Tetragonal Ag2CoSnS4 from first principles

Ag2CoSnS4 was built from Ag2MnSnS4 (I-4; itself a constructed crystal) by replacing Mn by Co.

We optimised the atoms and lattice with plane-wave PBEsol in our DFT code, keeping the symmetry. For comparison we relaxed it with the hybrid HSE06 (our DFT code) and the machine-learned potential PET-OMat-S.

Computing times, on virtual CPUs of a shared AMD EPYC server
Method | k-points | One run
PBEsol (our DFT code) | 6×6×3 | 3.1 min on 2 CPUs
mBEEF (VASP) | 6×6×3 | not given
r2SCANh (VASP) | 3×3×2 | not given
HSE06 (our DFT code) | 6×6×3 | 2.4 min on 16 CPUs
HSE06 (VASP) | 3×3×2 | not given
PET-OMat-S | n/a | under 1 s on 1 CPU
PBEsol+DMFT (w2dynamics) | 6×6×6 | not given
One run is the wall time to compute the 16-atom cell from scratch, at fixed geometry with those k-points, plus any analysis of its bands, orbitals and charges, which differs between methods. DMFT's k-points and times are for primitive cells, which can have fewer atoms, and one run covers its bands and all the iterations of its loop.

The formation energy's elemental references include the S8 molecule. Bulk Ag2CoSnS4 was computed with one antiparallel order, which can lower its symmetry. At its relaxed geometry under PBEsol, the parallel order ends about 55 meV per magnetic atom higher, and no other order was tried.

Property | PBEsol | HSE06 | PET-OMat-S
Band gap (eV) | 0.07 | 2.04 | n/a
Formation energy (eV/atom) | −0.247 | −0.507 | −0.253
Volume per atom (Å³) | 21.42 | 23.07 | 22.90
Bulk modulus (GPa) | 69 | n/a | 62
Harmonic-mean electron mass (m_e) | n/a | 0.291 | n/a

mBEEF in the program VASP disagrees on the harmonic-mean electron mass, giving 0.571 m_e. Dynamical mean-field theory (PBEsol+DMFT in w2dynamics; U = 7.3 eV and J = 0.88 eV on Co d; a static U of 3 eV on S p) describes the paramagnet at 600 K. Such results depend on U and J, and a gap is typically 0.6 eV off. The paramagnet is an insulator, whose states are 44% Co d just below the gap and 27% just above. It has a gap of about 0.9 eV and unscreened d moments of up to 2.7 μB.

At 0 K, PBEsol finds no imaginary vibration at the zone centre.

The crystal is tetragonal (I-4). Its 16-atom cell in extended XYZ format, in Å:
16
Lattice="0 5.6209 0 -5.6209 0 0 0 0 10.8498" pbc="T T T"
S -4.327 4.355 6.675
S -4.076 1.517 9.6
S -4.104 4.076 1.25
S -4.355 1.294 4.175
S -1.517 1.545 1.25
S -1.266 4.327 4.175
S -1.294 1.266 6.675
S -1.545 4.104 9.6
Co 0 0 5.425
Co -2.81 2.81 0
Ag 0 0 0
Ag -2.81 0 2.713
Ag -2.81 2.81 5.425
Ag 0 2.81 8.137
Sn 0 2.81 2.712
Sn -2.81 0 8.137

Co has 4 S at 2.20 Å; Ag has 4 S at 2.49 to 2.50 Å; Sn has 4 S at 2.46 Å.